Relaxed structures: amorphous As26Ga14Se60

A learned potential made each cell by melting and quenching, and DFT then relaxed it at 0 K.

A cell of the glass, with its volume free (As26Ga14Se60), relaxed in r2SCAN+rVV10:
100
Lattice="14.0715 0 0 0 14.0715 0 0 0 14.0715" pbc="T T T"
Se 8.787 12.892 0.335
Se 0.553 3.419 0.368
Se 9.52 4.21 0.522
As 9.938 6.552 0.521
Se 5.28 7.039 0.479
Se 0.308 10.458 0.726
Se 2.526 0.539 0.802
Se 4.764 3.358 0.83
As 4.853 0.96 1.246
Se 1.712 7.448 1.173
As 3.792 8.713 1.309
As 13.169 5.145 1.352
Ga 10.462 9.891 1.39
Se 5.064 11.861 1.68
Se 8.134 9.333 1.913
Se 11.398 11.989 2.094
As 11.17 3.656 2.152
As 6.358 4.063 2.451
Se 13.386 0.739 2.745
Se 7.663 1.997 2.66
As 13.222 10.552 2.843
Se 11.855 8.568 2.854
Ga 1.672 0.325 3.009
As 2.381 5.933 2.976
Ga 6.871 11.159 3.013
Se 8.4 12.833 3.574
Se 10.885 5.362 3.862
Se 7.614 6.852 3.913
Se 3.629 7.695 4.075
Se 0.334 6.195 4.274
As 13.863 2.439 4.364
Se 1.84 12.348 4.429
Se 2.171 2.171 4.496
Se 5.149 4.025 4.614
As 8.694 4.93 4.766
Se 5.569 10.221 4.86
As 8.012 2.461 4.974
Ga 5.474 6.368 4.958
Se 5.249 0.3 5.129
Ga 4.138 12.256 5.326
Se 10.296 1.924 5.375
Ga 9.301 11.832 5.493
Se 11.692 12.051 5.507
Se 9.088 9.405 5.785
As 1.043 7.845 5.873
Se 13.499 1.157 6.438
Se 12.512 7.927 6.407
As 1.433 13.915 6.556
Ga 6.854 9.408 6.862
Se 8.857 5.308 7.062
Se 5.775 7.202 7.251
Se 8.262 13.192 7.257
Ga 5.812 13.542 7.283
Ga 10.343 3.417 7.384
Se 1.852 6.215 7.381
Se 12.568 4.348 7.627
Ga 10.685 9.217 7.64
As 11.935 13.028 7.644
Se 4.109 11.91 7.704
Se 0.198 12.357 8.028
Se 4.27 4.025 8.169
As 6.472 3.111 8.456
As 12.588 6.616 8.464
Ga 3.638 7.407 8.498
Se 9.509 1.791 8.978
Se 7.147 9.851 9.149
Se 10.982 11.132 9.114
Ga 8.564 11.731 9.14
Se 3.199 0.795 9.18
Se 10.435 7.437 9.198
Se 2.614 9.46 9.349
Se 5.581 0.86 9.373
As 2.55 3.07 9.637
Se 13.189 2.053 9.799
Se 7.067 4.236 10.454
Se 4.036 6.53 10.723
As 12.584 0.012 10.911
Se 7.96 13.193 10.945
Se 10.693 4.693 10.978
As 9.059 2.879 11.051
Se 0.171 5.191 11.105
As 1.457 12.073 11.108
As 2.467 8.2 11.337
Se 13.829 10.398 11.357
As 12.657 3.449 11.698
Se 3.118 2.921 11.944
As 9.877 12.779 12.313
Se 0.442 13.886 12.334
Se 6.188 10.241 12.468
Se 11.094 0.847 12.601
Se 8.579 7.067 12.696
As 1.825 4.799 12.877
As 3.829 9.696 12.96
Se 2.976 11.873 13.048
Se 5.676 0.454 13.104
Se 10.976 9.54 13.13
As 12.673 11.287 13.331
Se 12.243 6.451 13.665
Ga 6.446 12.385 13.854
Ga 7.106 8.478 13.962

A cell of the glass, with its volume free (As26Ga14Se60), relaxed in r2SCAN+rVV10:
100
Lattice="14.0481 0 0 0 14.0481 0 0 0 14.0481" pbc="T T T"
Ga 10.191 2.802 0.058
Ga 2.061 4.849 0.079
Ga 11.248 10.594 0.069
Ga 10.724 6.673 0.295
Se 1.489 7.141 0.269
Se 5.058 11.548 0.349
Se 9.018 9.899 0.496
Ga 4.137 13.737 0.644
Se 4.367 4.6 0.672
As 7.221 12.531 0.683
Ga 1.445 1.357 0.814
Se 6.283 0.82 1.002
Se 8.301 3.903 1.045
Se 9.936 0.522 1.224
Se 12.605 11.466 1.797
Ga 12.154 13.77 1.758
As 3.917 8.056 1.896
Se 1.208 3.528 1.991
Ga 12.974 4.462 2.193
Se 2.12 9.617 2.252
Se 2.318 13.657 2.338
Se 9.812 6.849 2.593
Se 5.88 9.329 3.017
As 9.275 4.425 3.16
Se 13.59 6.586 3.169
Ga 6.192 1.117 3.419
Se 4.299 2.625 3.499
Se 11.372 3.318 3.54
Se 13.267 0.508 3.755
Se 3.362 6.665 3.837
As 3.164 10.687 4.092
Se 8.376 1.612 4.245
Se 11.806 9.336 4.261
As 3.198 0.701 4.424
As 11.555 6.932 4.363
Se 6.704 4.972 4.743
Se 5.155 13.41 4.679
As 3.675 8.507 5.342
As 6.176 8.535 5.265
Se 1.23 11.296 5.402
Se 10.42 12.583 5.466
As 11.778 0.596 5.625
Se 0.586 3.078 5.661
As 7.884 3.226 5.978
As 4.683 4.397 5.967
As 0.415 9.111 5.997
As 1.015 5.379 6.28
Se 6.463 10.633 6.358
As 10.992 9.912 6.464
Se 9.466 8.04 6.869
Se 5.796 2.467 6.957
Se 13.62 13.858 6.994
Se 13.094 6.152 7.239
Se 2.404 8.364 7.325
As 9.017 13.234 7.394
Se 4.964 6.037 7.796
Se 13.017 9.882 7.791
As 0.737 2.303 7.95
As 7.29 6.5 8.024
Ga 7.976 9.648 7.978
As 3.637 12.652 8.229
Se 2.3 4.309 8.413
Se 10.491 0.627 8.61
Se 9.374 11.387 8.921
Se 12.766 3.096 9.017
As 12.416 13.137 9.004
Se 3.533 0.82 9.272
Se 8.251 4.661 9.27
Se 1.956 11.387 9.386
Se 5.637 12.127 9.525
As 13.558 5.303 9.578
Se 6.801 8.252 9.561
As 6.215 3.479 9.754
Se 7.288 1.331 9.903
Se 0.395 8.278 10.448
Se 13.879 0.265 10.452
Se 11.501 5.791 10.632
Se 10.313 9.131 10.701
As 5.353 0.131 10.792
As 2.937 3.825 10.822
Se 3.765 6.114 11.112
Ga 12.303 7.913 11.462
As 2.92 11.586 11.62
Se 10.238 2.018 11.891
Se 3.864 9.387 11.932
Se 0.969 3.941 12.1
Ga 2.04 7.872 12.108
Se 6.275 3.556 12.216
Se 11.386 12.122 12.181
As 8.537 8.92 12.339
Se 7.759 12.783 12.402
Ga 13.612 13.077 12.488
Ga 9.829 13.937 12.849
As 5.465 5.712 12.889
Se 8.836 6.592 12.894
Se 2.971 1.012 13.09
Se 1.064 11.341 13.134
Se 12.39 8.381 13.862
Se 13.296 0.942 14.019
Se 11.993 4.577 14.044

A cell of the glass, with its volume free (As26Ga14Se60), relaxed in r2SCAN+rVV10:
100
Lattice="14.1928 0 0 0 14.1928 0 0 0 14.1928" pbc="T T T"
Ga 10.529 2.344 0.072
Se 4.938 2.587 0.316
Ga 12.83 5.463 0.324
As 4.47 4.813 0.518
As 4.068 10.993 0.514
Se 8.347 3.009 0.633
Se 3.063 13.207 0.937
Se 0.663 4.455 0.976
Se 2.264 9.428 1.001
Se 7.195 13.623 0.961
As 7.864 11.256 1.244
Ga 14.056 2.144 1.309
Se 13.336 12.591 1.39
Ga 11.035 13.115 1.495
Se 6.338 5.466 1.824
As 10.888 8.089 1.983
Se 11.183 5.692 2.093
Ga 8.217 1.245 2.196
Se 11.721 2.515 2.25
Se 9.885 11.283 2.463
As 5.059 7.355 2.723
As 4.746 13.426 2.708
Se 4.837 11.019 2.874
Se 1.329 1.731 3.079
As 3.141 5.754 3.052
Se 10.48 0.683 3.171
Se 12.784 8.698 3.44
As 13.752 6.486 3.49
Se 8.983 8.083 3.485
As 1.166 13.545 3.503
Se 6.598 1.964 4.012
Se 1.747 7.443 4.041
Se 1.523 10.631 4.575
Se 3.328 14.017 4.795
As 7.113 4.351 4.859
Se 6.141 7.39 4.866
Se 9.532 4.194 4.996
Se 3.884 4.552 4.993
Se 8.241 12.981 5.069
Se 13.681 13.643 5.226
As 10.363 7.726 5.528
Se 13.04 5.338 5.559
Ga 3.093 11.879 5.862
As 7.656 0.885 5.992
As 4.188 6.678 6.119
Se 10.937 9.958 6.171
Se 11.471 1.59 6.335
Se 5.06 10.511 6.327
As 0.018 11.51 6.295
Ga 6.755 12.186 6.842
As 9.596 2.837 6.975
As 0.76 5.328 6.985
Se 6.509 3.805 7.183
Se 5.874 0.148 7.412
Se 8.786 7.413 7.375
Se 0.368 3.065 7.831
Se 1.75 12.378 7.779
As 5.759 6.006 7.954
Ga 9.727 9.493 8.162
Ga 11.263 0.29 8.322
Se 11.972 12.251 8.299
Se 1.956 9.032 8.362
Ga 3.927 10.315 8.557
Se 8.279 11.496 8.603
Se 10.953 4.336 9.023
Se 14.019 6.38 8.997
Se 3.796 5.216 9.233
Se 9.082 0.78 9.293
Se 4.562 12.375 9.616
As 13.31 3.813 9.715
Ga 2.107 7.097 9.667
Se 5.611 8.814 9.728
Se 12.449 1.351 10.239
Se 10.968 9.394 10.241
Ga 6.517 11.082 10.16
As 3.592 1.794 10.279
As 10.276 2.433 10.529
Se 5.897 2.655 10.63
As 11.217 11.782 10.575
Se 7.406 5.621 10.839
As 5.281 4.792 11.42
Se 2.384 3.366 11.653
Se 13.331 11.775 11.729
Ga 4.355 8.862 11.794
Se 2.862 10.771 11.908
Se 3.527 0.176 12.081
Se 2.499 7.193 12.082
As 10.693 6.253 12.222
As 7.746 7.783 12.151
Se 6.834 11.876 12.339
Se 11.703 3.997 12.848
Se 12.672 7.343 13.021
As 1.316 9.265 12.986
Se 14.012 1.427 13.226
Se 8.798 10.875 13.213
Ga 12.958 13.47 13.376
Se 5.81 8.081 13.523
Se 10.533 14.178 13.509
As 2.641 1.842 13.566
Se 9.011 6.678 13.9

A cell of the glass, with its volume free (As26Ga14Se60), relaxed in r2SCAN+rVV10:
100
Lattice="14.062 0 0 0 14.062 0 0 0 14.062" pbc="T T T"
Ga 10.62 7.631 0.03
Se 9.732 12.412 0.069
As 0.423 9.172 0.292
As 12.028 11.976 0.407
Se 5.557 13.12 0.487
Se 11.727 5.543 0.555
As 13.102 1.048 0.847
Se 5.896 7.812 0.778
As 3.503 4.375 1.37
Se 2.318 6.484 1.382
Se 2.598 0.283 1.731
Se 9.322 8.452 1.829
Se 7.628 0.844 1.861
Se 14.019 3.153 1.885
As 9.945 4.733 2.047
Se 5.831 4.679 2.088
Ga 1.778 11.945 2.103
Ga 8.854 12.836 2.355
Se 10.591 2.52 2.795
As 11.984 11.308 2.83
Ga 5.362 12.17 2.812
Se 3.537 10.637 2.981
As 11.278 7.798 3.137
Se 5.496 8.235 3.069
Ga 1.467 1.825 3.286
Se 7.447 11.158 3.295
Se 1.025 6.182 3.379
Se 0.05 11.93 3.747
Se 10.794 13.163 3.728
Ga 6.609 1.102 4.045
Ga 12.591 3.04 3.995
Se 10.485 5.799 4.168
As 1.1 8.479 4.214
As 5.513 5.37 4.341
As 7.281 7.125 4.305
Se 4.592 13.944 4.282
Se 2.82 3.072 4.744
Se 7.004 3.42 4.883
Se 13.919 1.118 5.04
As 11.199 9.26 5.16
Se 13.369 4.599 5.616
Se 8.145 0.241 5.661
Se 13.381 8.414 5.843
Se 2.533 7.983 6.156
Se 6.315 8.283 6.178
As 0.953 2.956 6.31
As 6.551 12.702 6.405
Se 10.326 2.424 6.679
Se 10.313 7.839 6.897
As 2.363 10.216 7.026
Se 8.727 11.378 7.038
Se 12.226 12.715 7.178
Ga 8.291 9.031 7.305
As 7.01 3.324 7.35
Se 4.84 4.436 7.417
Se 8.361 5.334 7.358
Ga 11.435 0.879 8.095
Se 4.599 10.564 8.193
Se 1.851 13.792 8.225
Se 5.889 0.028 8.259
As 10.351 4.278 8.265
Ga 10.446 11.885 8.702
Ga 0.019 12.17 8.652
Se 0.852 9.952 8.824
Ga 4.042 12.81 9.027
Se 13.117 1.978 9.346
Se 2.83 6.426 9.44
As 0.877 4.954 9.573
Se 13.273 6.741 9.624
Se 7.634 8.424 9.608
As 4.542 4.758 9.758
Se 11.205 9.974 9.856
Se 10.018 13.918 9.94
Se 9.17 3.065 9.976
Se 3.063 2.845 10.172
Ga 5.775 9.887 10.344
As 1.516 0.16 10.657
Ga 12.201 0.456 10.974
Se 13.688 12.582 11.055
As 9.271 9.519 11.166
Se 6.625 11.918 11.289
Se 3.439 12.976 11.337
Se 6.152 1.971 11.593
Se 10.112 7.365 11.768
Se 4.66 8.408 11.818
Se 0.646 4.626 11.928
As 9.835 4.216 12.008
As 13.46 6.686 12.013
Se 1.233 8.285 12.296
As 3.93 2.374 12.386
Se 7.734 5.245 12.644
Se 12.453 2.005 12.821
Se 4.195 4.696 13.148
Se 9.288 2.283 13.359
As 7.033 3.123 13.539
Se 12.197 9.682 13.527
As 6.654 11.248 13.608
Se 1.214 0.801 13.875
As 4.617 9.594 13.894
Se 1.323 11.333 13.898

A cell of the glass, with its volume free (As26Ga14Se60), relaxed in r2SCAN+rVV10:
100
Lattice="14.091 0 0 0 14.091 0 0 0 14.091" pbc="T T T"
As 11.054 5.837 0.049
Se 11.269 1.593 0.078
Se 7.068 2.329 0.241
As 1.9 10.237 0.673
Ga 8.053 4.35 0.927
Se 3.669 2.944 1.084
Se 10.335 7.827 1.099
Se 3.563 7.497 1.198
As 13.946 8.855 1.198
As 1.306 6.881 1.828
As 1.992 13.813 1.88
Se 13.701 0.283 2.05
Se 10.295 4.255 1.962
Se 6.581 5.893 2.012
Ga 7.144 0.926 2.162
Se 9.245 13.841 2.31
Se 7.04 10.18 2.518
Se 5.387 13.383 2.511
Ga 5.181 4.029 2.602
Se 1.859 11.559 2.74
As 2.061 3.267 2.79
Ga 10.657 6.455 3.035
Ga 8.492 11.889 3.396
Se 12.882 5.65 3.502
Se 10.503 10.492 3.53
Se 1.519 8.037 3.943
Se 2.273 0.926 4.037
Se 6.503 2.487 3.973
Se 3.4 4.631 4.173
Ga 4.759 0.709 4.308
As 11.537 0.007 4.357
Se 4.362 9.517 4.53
As 6.749 9.784 4.839
As 7.64 5.527 4.931
Se 9.368 7.196 4.852
As 13.772 7.035 5.197
As 11.257 11.717 5.358
Se 9.701 0.908 5.623
Se 13.405 10.716 5.574
Se 7.396 12.007 5.584
Se 13.164 0.766 6.047
As 4.124 7.768 6.142
Se 0.967 5.223 6.236
As 10.655 4.113 6.335
Se 6.413 6.956 6.488
Se 5.357 0.862 6.654
Se 2.864 12.589 6.785
Se 8.364 4.33 6.939
Se 11.528 6.187 7.335
Se 9.504 9.227 7.365
As 11.236 0.692 7.504
Se 2.465 2.439 7.588
As 12.876 9.53 7.678
As 9.764 11.525 7.883
As 0.751 12.26 7.915
Se 4.667 9.177 8.016
As 13.572 5.121 8.127
As 3.668 0.219 8.207
Se 11.223 2.926 8.357
Se 1.031 9.905 8.479
Se 11.975 11.366 8.957
Se 7.862 1.427 9.15
Se 4.15 5.228 9.097
Se 0.987 2.977 9.291
Se 0.326 6.762 9.589
Ga 4.951 7.466 9.644
Ga 9.2 8.886 9.748
Se 7.862 3.617 10.008
Se 7.404 7.126 9.955
Se 8.454 11.167 10.133
Se 1.215 13.374 10.099
Ga 1.972 5.095 10.251
Se 5.341 12.566 10.272
Ga 5.54 3.897 10.704
Se 11.481 13.962 10.867
Ga 6.606 0.47 10.964
Se 10.868 7.847 11.07
Se 4.647 1.839 11.347
As 2.168 11.53 11.277
Se 12.172 3.562 11.406
Se 3.759 8.361 11.578
As 12.269 9.709 11.832
Ga 9.859 12.356 11.763
As 10.247 1.66 11.867
As 5.853 9.809 12.055
As 3.987 12.925 12.227
Ga 7.417 6.771 12.331
Se 1.855 4.936 12.597
Se 8.288 13.934 12.73
Se 5.64 5.179 12.8
Se 0.619 1.338 12.88
Se 9.092 5.09 12.859
Ga 3.591 6.455 13.141
Se 13.615 8.05 13.053
Se 0.642 11.665 13.185
Se 10.864 10.913 13.406
As 13.148 3.147 13.482
Se 7.209 8.705 13.65
Se 5.058 11.317 13.703
As 13.099 13.906 13.801

A cell of the glass, with its volume free (As26Ga14Se60), relaxed in r2SCAN+rVV10:
100
Lattice="14.1581 0 0 0 14.1581 0 0 0 14.1581" pbc="T T T"
Se 1.545 0.281 0.132
Se 9.953 3.989 0.139
Se 2.027 5.798 0.124
As 6.592 8.936 0.204
Se 11.327 8.36 0.359
Se 9.672 11.857 0.394
Se 6.096 3.701 0.945
Se 7.932 6.994 0.957
Se 12.091 0.531 1.337
Ga 12.91 10.081 1.292
As 14.038 13.228 1.393
As 7.981 10.72 1.54
As 3.529 14.068 1.509
Se 0.845 9 1.577
As 2.46 4.684 2.241
As 9.871 7.647 2.205
Ga 4.661 11.03 2.151
As 0.125 3.738 2.253
Se 4.643 8.617 2.308
Se 12.917 5.647 2.711
Se 6.682 12.288 2.668
As 7.366 4.167 2.896
Se 2.827 12.306 3.014
Se 3.468 1.731 3.155
Ga 0.377 7.344 3.216
Se 9.078 9.597 3.324
Se 12.17 11.12 3.366
As 11.879 0.491 3.711
Se 10.975 2.853 3.821
As 6.296 7.652 3.84
Se 9.718 13.638 3.916
Se 5.565 5.364 3.972
Se 2.386 6.304 3.974
As 0.22 10.794 4.225
Se 6.846 2.283 4.368
Ga 9.034 1.587 4.766
As 2.713 0.635 5.096
Se 13.842 8.663 5.376
As 1.038 3.737 5.742
Se 8.542 6.016 5.772
Se 5.132 8.173 5.892
As 4.78 11.433 5.907
Se 0.182 12.347 6.082
Se 4.863 13.926 6.088
Ga 11.629 3.082 6.154
Se 7.117 11 6.246
Se 1.881 8.819 6.275
Se 3.074 2.642 6.461
Se 11.84 5.508 6.692
Se 13.686 2.147 6.816
Ga 6.609 6.727 7.096
Se 9.821 1.773 7.217
Se 1.171 5.591 7.317
Se 10.186 11.915 7.285
As 8.002 12.934 7.365
As 11.498 13.932 7.398
Ga 1.477 10.874 7.501
As 9.686 5.828 7.812
Se 5.914 4.777 8.146
Se 10.002 8.289 8.143
Se 3.91 11.278 8.208
Ga 3.902 13.75 8.46
As 13.402 5.196 8.683
Se 7.703 8.452 8.753
Se 1.638 0.204 8.895
Se 3.617 7.857 9.115
Se 5.436 1.379 9.169
Se 13.433 7.461 9.423
Se 0.299 10.681 9.531
Se 7.252 12.383 9.567
Ga 4.465 5.703 9.757
Se 11.545 13.832 9.776
As 12.663 1.777 10.146
As 7.437 0.548 10.291
Se 10.718 3.274 10.379
Ga 11.276 8.021 10.398
As 0.882 12.767 10.563
Se 3.063 4.137 10.821
Ga 7.87 7.576 11.103
As 4.515 8.852 11.095
Ga 4.959 2.799 11.242
Se 7.198 3.705 11.315
Se 11.578 10.206 11.265
Se 3.098 12.248 11.333
Se 9.885 6.423 11.459
Se 5.701 6.753 11.794
Se 7.872 9.733 12.252
Se 2.634 8.627 12.549
As 6.603 13.914 12.539
Se 12.703 1.458 12.569
As 11.487 3.534 12.629
Se 4.689 1.14 12.915
Se 13.122 5.231 12.968
Ga 10.125 9.975 13.091
As 2.539 10.916 13.281
Ga 7.775 3.001 13.526
Se 8.438 0.737 13.7
Se 13.251 11.803 13.771
As 0.697 3.827 13.885
Se 4.82 11.364 13.917
